Relaxed structures from a DFT study of N on O's site in amorphous In-Zn oxide (In:Zn = 2:1)

They can include metastable forms and reference structures, such as a clean host or a free molecule. Learned potentials proposed many of the starting structures, and made any amorphous part.

A periodic cell (In48NO95Zn24, charge +1), relaxed in r2SCAN:
168
Lattice="13.0295 0 0 0 13.0295 0 0 0 13.0295" pbc="T T T"
In 7.171 11.349 0.018
In 9.156 6.179 0.081
O 0.243 11.883 0.123
O 11.115 5.249 0.314
O 6.974 6.144 0.324
O 9.887 2.138 0.427
O 0.015 2.476 0.392
O 0.423 6.774 0.556
In 2.114 2.316 0.722
Zn 1.761 5.336 0.738
In 7.763 1.555 0.838
O 3.229 6.681 0.825
O 10.207 7.913 0.797
O 4.268 1.931 1.042
O 8.155 9.729 1.006
In 12.272 10.298 1.045
Zn 2.027 11.876 1.019
In 6.547 8.243 1.146
O 5.388 10.27 1.112
Zn 4.798 0.025 1.321
In 12.376 0.533 1.414
In 1.772 8.284 1.425
In 11.315 3.549 1.515
In 7.007 4.498 1.613
O 6.854 12.712 1.626
O 1.536 0.598 1.85
In 11.757 6.781 1.8
O 2.321 4.007 1.99
O 9 4.977 2.057
O 2.273 10.294 2.232
O 11.56 11.772 2.243
O 12.795 8.773 2.303
O 6.827 2.481 2.495
Zn 9.316 8.948 2.469
Zn 4.779 2.81 2.683
O 11.699 1.973 2.815
In 3.928 6.353 2.75
O 7.86 7.668 2.836
O 5.357 4.761 2.851
O 12.019 4.974 2.934
O 5.13 8.089 2.941
In 4.407 10.292 2.945
O 4.22 12.425 3.027
O 2.139 7.345 3.328
O 10.546 7.615 3.435
Zn 2.653 0.445 3.513
O 8.984 0.436 3.463
In 7.547 11.84 3.478
Zn 10.411 11.92 3.708
Zn 2.331 3.81 3.9
In 9.066 6.083 3.858
O 9.165 10.433 3.941
O 3.43 2.215 3.982
Zn 1.71 10.692 4.105
O 6.206 10.403 4.205
In 7.422 1.822 4.409
In 6.673 8.316 4.429
In 12.182 8.577 4.367
In 10.506 1.73 4.478
O 8.962 3.148 4.663
O 3.573 5.422 4.663
O 1.495 12.506 4.732
O 3.595 10.369 4.921
In 12.189 4.713 4.99
O 7.185 6.235 5.036
In 5.561 4.944 5.096
O 11.291 12.921 5.112
In 1.8 6.497 5.219
O 6.832 12.979 5.177
O 12.763 6.761 5.281
O 0.734 9.546 5.299
O 5.919 2.94 5.412
O 1.274 4.325 5.454
Zn 5.156 11.708 5.544
O 10.235 5.629 5.576
Zn 0.022 0.331 5.661
Zn 4.324 1.843 5.657
O 11.475 3.006 5.919
Zn 9.254 9.774 5.911
O 11.066 9.108 6.091
O 7.689 8.57 6.254
O 4.092 0.098 6.359
In 3.107 9.204 6.507
In 9.543 3.835 6.583
Zn 2.324 12.498 6.573
O 1.208 1.399 6.779
O 9.364 0.999 6.998
In 11.228 7.05 6.995
Zn 10.653 12.497 6.984
O 2.31 7.34 7.068
O 5.385 5.507 7.196
In 12.914 10.099 7.227
In 7.579 12.818 7.234
In 2.015 3.414 7.268
O 7.723 4.404 7.265
In 7.437 6.47 7.305
O 4.856 8.394 7.265
O 9.17 11.213 7.263
Zn 6.45 9.499 7.421
O 2.005 10.692 7.413
O 5.914 11.365 7.43
O 12.537 12.172 7.439
O 3.953 2.701 7.48
O 12.599 5.445 7.712
In 5.988 3.442 7.821
O 6.402 1.38 7.992
O 9.395 6.851 7.987
O 12.607 8.225 8.135
Zn 4.383 0.799 8.22
In 4.08 6.687 8.322
Zn 0.959 6.621 8.474
O 10.136 3.701 8.566
In 0.58 0.754 8.723
Zn 9.977 1.643 8.67
O 2.608 5.163 8.684
In 12.2 3.758 8.8
O 2.534 12.994 8.947
O 1.173 2.967 9.164
O 7.144 9.623 9.232
O 11.83 1.666 9.286
Zn 2.19 10.933 9.308
In 9.068 10.784 9.419
O 7.719 12.453 9.428
O 6.865 6.578 9.588
In 5.753 11.403 9.628
O 0.399 10.315 9.797
O 6.202 3.331 9.932
In 9.218 7.005 10.009
O 10.091 9.091 9.973
O 5.011 0.361 10.116
O 10.76 12.137 10.066
In 6.917 1.367 10.162
In 12.175 8.576 10.21
O 3.973 7.517 10.257
O 9.007 1.884 10.35
O 0.783 7.142 10.403
O 3.722 10.849 10.363
Zn 9.731 3.702 10.545
In 2.618 4.027 10.484
In 6.383 8.363 10.709
O 0.673 0.393 10.917
O 11.728 3.907 10.89
O 11.114 6.886 10.944
In 3.081 0.184 11.022
Zn 2.277 8.11 11.016
In 12.515 11.631 11.125
In 6.661 4.931 11.162
O 8.763 5.162 11.251
In 9.479 0.087 11.428
In 12.291 1.959 11.492
O 6.071 10.515 11.504
O 4.487 4.761 11.597
O 3.051 2.25 11.688
O 8.254 7.859 11.71
In 12.598 5.705 11.774
O 8.866 11.123 11.762
O 1.382 4.647 11.994
O 7.438 0.438 12.144
O 11.735 9.814 12.134
Zn 4.22 6.573 12.177
In 9.658 9.287 12.275
In 4.158 10.16 12.383
Zn 4.822 2.956 12.47
O 5.291 8.14 12.479
O 2.297 9.19 12.581
N 10.755 1.026 12.874
O 6.741 3.297 12.863
O 3.561 12.267 12.885

A periodic cell (In48NO95Zn24, charge +1), relaxed in HSE06:
168
Lattice="13.0295 0 0 0 13.0295 0 0 0 13.0295" pbc="T T T"
In 7.182 11.346 0.027
In 9.143 6.179 0.089
O 0.242 11.869 0.127
O 11.104 5.244 0.31
O 9.9 2.125 0.439
O 0.022 2.477 0.369
O 6.985 6.171 0.352
O 0.418 6.771 0.561
In 2.11 2.3 0.729
Zn 1.765 5.334 0.732
In 7.761 1.57 0.832
O 3.24 6.668 0.835
O 10.196 7.903 0.787
O 4.265 1.929 1.036
O 8.139 9.71 0.989
In 12.275 10.296 1.048
Zn 2.031 11.859 1.015
O 5.369 10.257 1.114
In 6.536 8.25 1.151
Zn 4.796 0.014 1.308
In 12.364 0.522 1.386
In 1.773 8.271 1.434
In 11.371 3.543 1.486
In 7.003 4.513 1.617
O 6.862 12.706 1.62
O 1.523 0.591 1.832
In 11.746 6.777 1.78
O 2.291 3.984 1.982
O 8.969 5.013 2.079
O 2.278 10.277 2.24
O 11.536 11.775 2.209
O 12.792 8.771 2.293
O 6.841 2.48 2.491
Zn 9.306 8.956 2.465
Zn 4.788 2.804 2.68
O 11.7 1.964 2.782
O 5.355 4.761 2.847
In 3.941 6.362 2.755
O 12.03 4.972 2.912
O 7.853 7.698 2.862
O 5.135 8.088 2.95
In 4.402 10.294 2.947
O 4.193 12.411 3.001
O 2.145 7.326 3.327
O 10.553 7.606 3.411
Zn 2.64 0.446 3.5
O 8.977 0.438 3.466
In 7.544 11.851 3.484
Zn 10.406 11.941 3.689
Zn 2.345 3.807 3.899
In 9.051 6.117 3.858
O 9.156 10.451 3.934
O 3.437 2.208 3.983
Zn 1.724 10.679 4.117
O 6.201 10.415 4.196
In 10.518 1.744 4.445
In 7.427 1.819 4.404
In 6.666 8.331 4.432
In 12.174 8.544 4.357
O 8.965 3.113 4.686
O 3.587 5.424 4.657
O 1.502 12.501 4.735
O 3.602 10.328 4.935
In 12.191 4.729 4.961
O 7.169 6.242 5.035
In 5.564 4.943 5.101
O 11.285 12.945 5.101
In 1.814 6.487 5.218
O 6.842 12.986 5.181
O 12.781 6.749 5.279
O 0.673 9.571 5.271
O 5.924 2.944 5.395
O 1.285 4.324 5.465
O 10.232 5.642 5.56
Zn 5.17 11.698 5.562
Zn 0.023 0.307 5.669
Zn 4.338 1.833 5.656
O 11.475 3.032 5.872
Zn 9.243 9.765 5.912
O 11.04 9.059 6.066
O 7.661 8.565 6.255
O 4.096 0.088 6.369
In 9.557 3.851 6.567
In 3.139 9.209 6.555
Zn 2.325 12.494 6.57
O 1.21 1.377 6.805
O 9.358 0.969 7.03
In 11.217 7.052 7
Zn 10.644 12.487 6.965
O 2.318 7.344 7.052
O 7.729 4.401 7.242
O 5.393 5.505 7.207
In 12.913 10.095 7.186
In 7.582 12.81 7.245
In 2.026 3.4 7.269
In 7.437 6.455 7.305
O 4.848 8.394 7.339
O 9.167 11.196 7.277
O 1.998 10.68 7.415
O 5.929 11.362 7.445
O 12.53 12.146 7.434
O 3.964 2.701 7.47
Zn 6.455 9.49 7.457
O 12.569 5.472 7.744
In 6.006 3.433 7.813
O 6.41 1.376 7.992
O 9.384 6.851 7.995
O 12.587 8.262 8.124
Zn 4.395 0.799 8.22
In 4.078 6.669 8.343
O 10.145 3.698 8.544
Zn 0.95 6.642 8.466
In 0.58 0.761 8.739
Zn 9.983 1.648 8.676
O 2.615 5.147 8.675
In 12.201 3.773 8.809
O 2.523 12.995 8.995
O 1.169 2.982 9.149
O 11.841 1.683 9.279
O 7.152 9.633 9.262
Zn 2.191 10.943 9.318
In 9.076 10.797 9.431
O 7.714 12.446 9.435
O 6.859 6.582 9.602
In 5.758 11.397 9.645
O 6.242 3.324 9.913
O 0.426 10.306 9.87
In 9.233 7.009 10.012
O 10.092 9.107 9.978
O 5.017 0.359 10.116
O 10.758 12.14 10.097
In 6.928 1.358 10.154
In 12.167 8.593 10.2
O 3.919 7.464 10.274
O 3.757 10.792 10.334
O 9.009 1.88 10.355
O 0.756 7.162 10.389
Zn 9.726 3.709 10.531
In 2.604 4.042 10.483
In 6.425 8.367 10.728
O 0.636 0.402 10.923
O 11.729 3.912 10.886
O 11.12 6.896 10.929
In 3.097 0.216 11.03
Zn 2.247 8.127 11.019
In 6.664 4.924 11.136
In 12.511 11.629 11.14
O 8.755 5.168 11.254
In 9.481 0.093 11.445
In 12.273 1.962 11.482
O 6.082 10.534 11.523
O 4.505 4.755 11.581
O 3.029 2.266 11.693
O 8.28 7.856 11.697
In 12.589 5.722 11.768
O 8.877 11.135 11.789
O 1.379 4.694 11.968
O 7.45 0.455 12.149
Zn 4.215 6.579 12.164
O 11.717 9.822 12.154
In 9.658 9.291 12.275
In 4.17 10.152 12.369
Zn 4.814 2.983 12.487
O 5.313 8.141 12.46
O 2.326 9.175 12.607
N 10.751 1.052 12.867
O 6.743 3.318 12.879
O 3.551 12.261 12.856

A periodic cell (In48NO95Zn24, net moment 1 μB), relaxed in r2SCAN:
168
Lattice="13.0295 0 0 0 13.0295 0 0 0 13.0295" pbc="T T T"
In 9.017 6.282 0.138
O 0.372 11.801 0.07
O 0.202 2.33 0.279
O 9.472 2.659 0.332
O 10.992 5.348 0.331
O 6.836 6.231 0.499
O 0.414 6.724 0.623
In 7.707 1.601 0.779
In 2.191 2.248 0.757
Zn 1.752 5.28 0.787
O 10.15 7.977 0.828
O 3.236 6.614 0.946
O 4.295 1.942 1.035
O 8.12 9.778 1.016
In 12.309 10.336 1.038
Zn 2.07 11.883 1.04
O 5.366 10.273 1.124
In 6.5 8.327 1.234
Zn 4.819 0.036 1.323
In 12.431 0.588 1.34
In 1.772 8.258 1.435
In 6.966 4.484 1.632
O 6.849 12.727 1.606
In 10.748 3.709 1.658
In 11.707 6.827 1.805
O 1.556 0.558 1.927
O 2.333 3.965 2.027
O 8.932 5.063 2.142
O 2.27 10.28 2.238
O 12.788 8.784 2.296
O 11.679 11.829 2.265
O 6.781 2.485 2.481
Zn 9.282 9.011 2.497
O 11.528 2.029 2.612
Zn 4.739 2.827 2.698
O 5.338 4.767 2.905
O 11.839 5.016 2.944
In 3.913 6.371 2.875
O 7.81 7.784 2.953
O 5.074 8.127 3.005
In 4.391 10.326 2.961
O 4.237 12.454 3.033
O 8.986 0.423 3.414
O 2.101 7.354 3.384
O 10.532 7.684 3.46
In 7.567 11.833 3.451
Zn 2.662 0.422 3.579
Zn 10.467 11.938 3.687
Zn 2.296 3.801 3.933
In 9.031 6.213 3.934
O 9.209 10.478 3.936
O 3.401 2.22 3.987
Zn 1.671 10.73 4.091
O 6.202 10.43 4.213
In 10.514 1.711 4.378
In 7.406 1.807 4.383
In 12.194 8.595 4.381
O 8.957 3.118 4.604
In 6.546 8.328 4.575
O 3.568 5.418 4.753
O 1.497 12.514 4.818
O 3.562 10.459 4.904
In 12.147 4.728 4.965
In 5.575 4.92 5.124
O 7.163 6.247 5.078
O 11.291 12.95 5.124
O 6.882 12.967 5.178
In 1.761 6.481 5.258
O 12.729 6.767 5.304
O 0.763 9.541 5.306
O 5.897 2.906 5.404
O 1.232 4.355 5.448
Zn 5.187 11.738 5.53
O 10.207 5.633 5.608
Zn 0.024 0.398 5.681
Zn 4.254 1.875 5.673
O 11.482 2.969 5.786
Zn 9.294 9.792 5.897
O 11.106 9.128 6.122
O 4.094 0.104 6.315
O 7.777 8.574 6.268
In 3.098 9.186 6.396
In 9.565 3.751 6.542
Zn 2.368 12.404 6.63
O 1.145 1.551 6.766
O 4.968 8.303 6.781
In 11.256 7.027 7.038
O 9.374 1.03 7.104
O 2.319 7.359 7.072
Zn 10.678 12.566 7.057
O 7.72 4.335 7.189
O 5.429 5.468 7.22
In 7.611 12.804 7.236
In 1.949 3.484 7.324
In 7.516 6.409 7.311
In 12.913 10.098 7.258
O 9.194 11.225 7.253
Zn 6.453 9.468 7.386
O 2.03 10.591 7.445
O 5.906 11.335 7.422
O 12.582 12.196 7.411
O 3.91 2.727 7.477
In 5.982 3.394 7.787
O 12.655 5.429 7.768
O 6.391 1.34 7.97
O 9.429 6.854 8.025
Zn 4.369 0.799 8.188
In 4.112 6.721 8.175
O 12.628 8.211 8.159
O 10.135 3.75 8.503
Zn 0.982 6.637 8.542
In 0.597 0.776 8.659
O 2.646 5.209 8.693
Zn 9.948 1.801 8.766
O 2.553 12.974 8.775
In 12.112 3.835 8.961
O 7.1 9.578 9.211
O 11.857 1.671 9.308
O 1.137 3.035 9.255
Zn 2.126 10.905 9.331
In 9.062 10.714 9.382
O 7.706 12.413 9.421
O 6.957 6.51 9.578
In 5.733 11.378 9.61
O 0.31 10.368 9.755
O 6.122 3.249 9.901
O 4.171 7.81 9.943
O 10.715 12.064 9.943
O 10.085 9.031 10.02
O 5.002 0.336 10.083
In 6.913 1.315 10.137
In 9.262 6.902 10.057
In 12.228 8.577 10.245
O 8.985 1.899 10.448
O 0.901 7.199 10.445
O 3.641 10.953 10.413
In 2.634 4.067 10.496
In 6.314 8.298 10.667
O 0.826 0.29 10.798
O 11.22 6.814 10.843
In 3.074 0.139 10.968
In 6.689 4.848 11.032
Zn 2.531 8.004 10.968
O 11.678 3.828 11.062
In 12.447 11.685 11.129
In 9.488 0.046 11.371
In 12.519 1.906 11.415
O 8.746 5.117 11.372
Zn 9.726 3.433 11.491
O 6.027 10.492 11.487
O 3.107 2.251 11.63
O 4.522 4.83 11.555
O 8.232 7.823 11.721
O 8.824 11.107 11.72
In 12.584 5.665 11.861
O 1.401 4.683 12.009
O 7.416 0.415 12.121
O 11.709 9.83 12.146
In 9.632 9.299 12.259
Zn 4.81 2.932 12.391
In 4.129 10.175 12.395
N 11.205 0.527 12.515
O 5.265 8.142 12.484
Zn 4.522 6.412 12.579
O 2.366 9.062 12.573
O 6.649 3.364 12.831
O 3.596 12.293 12.902
In 7.141 11.368 13.009

A periodic cell (In48NO95Zn24, net moment 1 μB), relaxed in HSE06:
168
Lattice="13.0295 0 0 0 13.0295 0 0 0 13.0295" pbc="T T T"
In 9.018 6.293 0.119
O 0.359 11.798 0.07
O 0.244 2.29 0.242
O 10.971 5.349 0.329
O 9.431 2.693 0.352
O 6.896 6.255 0.534
O 0.401 6.721 0.626
In 7.682 1.621 0.764
In 2.2 2.221 0.776
Zn 1.739 5.271 0.784
O 10.143 7.977 0.813
O 4.294 1.936 1.032
O 3.231 6.602 0.952
O 8.104 9.762 1
In 12.3 10.343 1.037
Zn 2.059 11.869 1.046
O 5.351 10.258 1.131
In 6.504 8.326 1.228
Zn 4.811 0.018 1.322
In 12.428 0.599 1.329
In 1.764 8.249 1.444
In 6.979 4.496 1.634
O 6.854 12.72 1.601
In 10.702 3.731 1.675
In 11.695 6.831 1.786
O 1.544 0.548 1.936
O 2.308 3.942 2.018
O 8.929 5.056 2.179
O 2.28 10.262 2.248
O 11.651 11.846 2.228
O 12.783 8.792 2.282
O 6.792 2.487 2.48
Zn 9.282 9.019 2.483
O 11.506 2.042 2.581
Zn 4.754 2.829 2.691
O 5.348 4.774 2.895
O 11.829 5.027 2.932
In 3.93 6.382 2.868
O 7.829 7.788 2.955
O 5.1 8.119 3.014
In 4.392 10.316 2.966
O 4.224 12.43 3.028
O 8.982 0.427 3.427
O 2.113 7.341 3.38
O 10.54 7.679 3.437
In 7.564 11.848 3.456
Zn 2.664 0.419 3.581
Zn 10.457 11.961 3.665
Zn 2.315 3.799 3.931
In 9.036 6.229 3.933
O 9.2 10.493 3.923
O 3.416 2.216 3.987
Zn 1.698 10.704 4.113
O 6.207 10.438 4.204
In 10.53 1.722 4.361
In 7.415 1.807 4.378
In 12.186 8.567 4.373
In 6.591 8.347 4.545
O 8.964 3.089 4.625
O 3.585 5.425 4.733
O 1.52 12.497 4.83
In 12.157 4.747 4.943
O 3.58 10.392 4.921
In 5.582 4.927 5.122
O 7.159 6.259 5.078
O 11.294 12.968 5.108
O 6.893 12.975 5.182
In 1.779 6.479 5.252
O 12.749 6.758 5.302
O 0.703 9.561 5.286
O 5.912 2.92 5.387
O 1.249 4.359 5.458
Zn 5.203 11.729 5.543
O 10.212 5.649 5.594
Zn 0.036 0.363 5.679
Zn 4.284 1.868 5.667
O 11.485 3 5.744
Zn 9.287 9.79 5.897
O 11.082 9.086 6.1
O 4.105 0.097 6.315
O 7.751 8.583 6.263
In 9.579 3.776 6.524
In 3.143 9.182 6.464
Zn 2.379 12.403 6.642
O 1.135 1.54 6.78
O 4.953 8.303 6.933
In 11.243 7.031 7.041
Zn 10.671 12.553 7.031
O 9.372 0.999 7.127
O 2.328 7.349 7.059
O 7.728 4.338 7.174
O 5.429 5.461 7.221
In 12.913 10.088 7.22
In 7.614 12.801 7.246
In 1.965 3.462 7.319
In 7.505 6.396 7.313
O 9.19 11.21 7.268
Zn 6.465 9.469 7.422
O 2.022 10.577 7.442
O 5.92 11.341 7.441
O 12.575 12.17 7.406
O 3.924 2.727 7.462
In 6.002 3.39 7.778
O 12.615 5.456 7.8
O 6.402 1.343 7.97
O 9.413 6.851 8.025
O 12.604 8.239 8.147
Zn 4.38 0.802 8.185
In 4.11 6.694 8.212
O 10.155 3.73 8.467
Zn 0.971 6.647 8.527
In 0.592 0.772 8.659
O 2.649 5.19 8.694
Zn 9.955 1.799 8.77
O 2.548 12.976 8.778
In 12.112 3.836 8.963
O 1.132 3.046 9.233
O 7.097 9.592 9.25
O 11.871 1.674 9.313
Zn 2.119 10.922 9.329
In 9.069 10.73 9.396
O 7.705 12.411 9.428
O 6.947 6.509 9.579
In 5.742 11.382 9.631
O 0.324 10.355 9.796
O 6.16 3.247 9.884
O 4.158 7.752 9.994
O 10.085 9.047 10.016
O 10.717 12.064 9.987
O 5.006 0.336 10.079
In 6.921 1.311 10.131
In 9.263 6.911 10.051
In 12.216 8.585 10.231
O 0.878 7.223 10.42
O 3.646 10.953 10.41
O 8.988 1.889 10.453
In 2.609 4.063 10.495
In 6.314 8.289 10.67
O 0.821 0.28 10.787
O 11.211 6.831 10.851
In 3.08 0.142 10.965
In 6.687 4.845 11.016
Zn 2.495 8.019 10.974
O 11.682 3.825 11.058
In 12.457 11.67 11.135
In 9.486 0.05 11.388
In 12.518 1.898 11.403
O 8.734 5.124 11.361
Zn 9.716 3.434 11.505
O 4.528 4.836 11.536
O 6.019 10.511 11.508
O 3.102 2.256 11.618
O 8.244 7.828 11.696
O 8.828 11.118 11.745
In 12.562 5.67 11.859
O 1.39 4.728 11.983
O 7.418 0.426 12.124
In 9.63 9.301 12.246
O 11.694 9.837 12.16
Zn 4.791 2.955 12.395
In 4.133 10.179 12.397
N 11.19 0.566 12.522
Zn 4.468 6.436 12.537
O 5.291 8.132 12.484
O 2.393 9.051 12.598
O 6.631 3.389 12.844
O 3.578 12.289 12.894
In 7.146 11.364 13.016

A periodic cell (In48NO95Zn24, charge -1), relaxed in r2SCAN:
168
Lattice="13.0295 0 0 0 13.0295 0 0 0 13.0295" pbc="T T T"
In 9.017 6.279 0.147
O 0.507 11.684 0.105
O 0.169 2.334 0.272
O 10.998 5.347 0.334
O 9.415 2.74 0.362
O 6.832 6.225 0.512
O 0.42 6.731 0.621
In 7.721 1.59 0.775
In 2.155 2.238 0.778
Zn 1.753 5.283 0.781
O 10.15 7.971 0.831
O 3.248 6.599 0.955
O 8.14 9.796 0.986
In 12.331 10.314 1.022
O 4.272 1.944 1.056
O 5.385 10.265 1.133
Zn 2.123 11.885 1.104
In 12.369 0.533 1.228
In 6.515 8.339 1.228
Zn 4.834 0.046 1.341
In 1.786 8.256 1.445
In 6.987 4.466 1.63
O 6.85 12.721 1.598
In 10.765 3.698 1.663
In 11.714 6.825 1.805
O 1.523 0.561 1.942
O 2.31 3.967 2.029
O 8.939 5.081 2.154
O 11.601 11.803 2.202
O 12.8 8.773 2.305
O 2.312 10.247 2.278
O 6.779 2.474 2.475
Zn 9.301 9.022 2.483
O 11.499 1.976 2.565
Zn 4.742 2.823 2.708
O 5.349 4.759 2.902
O 11.86 5.009 2.939
In 3.924 6.363 2.882
O 7.82 7.807 2.943
O 5.082 8.119 3.01
In 4.408 10.321 2.971
O 4.206 12.449 3.034
O 8.979 0.423 3.403
O 2.104 7.333 3.384
In 7.593 11.828 3.444
O 10.543 7.682 3.458
Zn 2.628 0.43 3.594
Zn 10.514 11.922 3.728
Zn 2.291 3.808 3.932
In 9.037 6.229 3.934
O 9.228 10.469 3.925
O 3.39 2.225 3.989
Zn 1.701 10.725 4.117
O 6.221 10.43 4.203
In 10.547 1.679 4.378
In 7.427 1.793 4.369
In 12.198 8.6 4.382
O 8.983 3.095 4.595
In 6.555 8.328 4.57
O 3.582 5.418 4.763
O 3.586 10.445 4.928
O 1.496 12.502 4.852
In 12.152 4.744 4.964
In 5.59 4.912 5.119
O 7.17 6.246 5.066
O 11.281 12.936 5.155
O 6.883 12.959 5.172
In 1.772 6.495 5.266
O 12.736 6.777 5.313
O 0.764 9.541 5.311
O 5.91 2.897 5.383
O 1.236 4.375 5.448
Zn 5.187 11.745 5.523
O 10.212 5.644 5.607
Zn 13.023 0.367 5.727
Zn 4.26 1.879 5.664
O 11.493 2.982 5.772
Zn 9.299 9.811 5.888
O 11.105 9.126 6.121
O 4.091 0.111 6.295
O 7.785 8.563 6.261
In 3.128 9.193 6.44
In 9.581 3.747 6.523
Zn 2.373 12.395 6.656
O 1.131 1.578 6.76
O 4.984 8.28 6.784
In 11.262 7.041 7.052
O 2.329 7.36 7.082
O 9.38 1.014 7.156
O 7.729 4.33 7.16
O 5.444 5.461 7.215
In 12.911 10.111 7.247
O 9.123 11.199 7.245
In 7.609 12.801 7.23
In 1.956 3.496 7.314
In 7.526 6.406 7.307
Zn 6.462 9.472 7.366
O 5.865 11.317 7.412
O 12.623 12.204 7.436
O 3.915 2.742 7.462
O 2.027 10.565 7.482
Zn 10.673 12.535 7.499
In 5.995 3.389 7.777
O 12.667 5.455 7.782
O 6.373 1.336 7.956
O 9.432 6.859 8.027
Zn 4.365 0.806 8.177
In 4.127 6.708 8.179
O 12.627 8.244 8.176
O 10.147 3.798 8.489
Zn 0.987 6.668 8.555
In 0.64 0.812 8.669
O 2.66 5.216 8.7
O 2.573 12.96 8.724
Zn 9.927 1.866 8.779
In 12.124 3.848 8.963
O 1.153 3.056 9.246
O 7.061 9.559 9.204
O 11.866 1.688 9.273
In 8.981 10.682 9.376
Zn 2.067 10.943 9.369
O 7.614 12.4 9.409
O 6.962 6.498 9.575
In 5.676 11.375 9.598
O 10.577 12.115 9.64
O 0.249 10.45 9.809
O 6.135 3.247 9.885
O 4.184 7.813 9.936
O 10.063 9.023 10.021
O 4.975 0.353 10.091
In 6.902 1.301 10.138
In 9.269 6.906 10.063
In 12.222 8.623 10.266
O 0.908 7.243 10.443
O 3.614 10.957 10.424
O 8.965 1.928 10.454
In 2.642 4.071 10.501
In 6.306 8.284 10.667
O 0.913 0.338 10.788
O 11.236 6.821 10.829
In 3.074 0.151 10.997
In 6.694 4.835 11.031
Zn 2.553 8.004 10.974
O 11.674 3.826 11.061
In 12.403 11.775 11.197
In 9.542 0.052 11.306
In 12.485 1.879 11.408
O 8.748 5.125 11.376
Zn 9.726 3.436 11.521
O 6.019 10.498 11.48
O 4.532 4.84 11.552
O 3.109 2.275 11.652
O 8.225 7.821 11.73
O 8.839 11.113 11.662
In 12.579 5.668 11.858
O 1.402 4.71 11.997
O 7.449 0.411 12.112
O 11.691 9.822 12.141
N 11.352 0.292 12.308
In 9.625 9.306 12.259
Zn 4.795 2.938 12.42
In 4.134 10.188 12.41
O 5.275 8.141 12.488
Zn 4.55 6.405 12.604
O 2.405 9.035 12.589
O 6.634 3.358 12.828
O 3.636 12.3 12.923
In 7.161 11.386 12.974
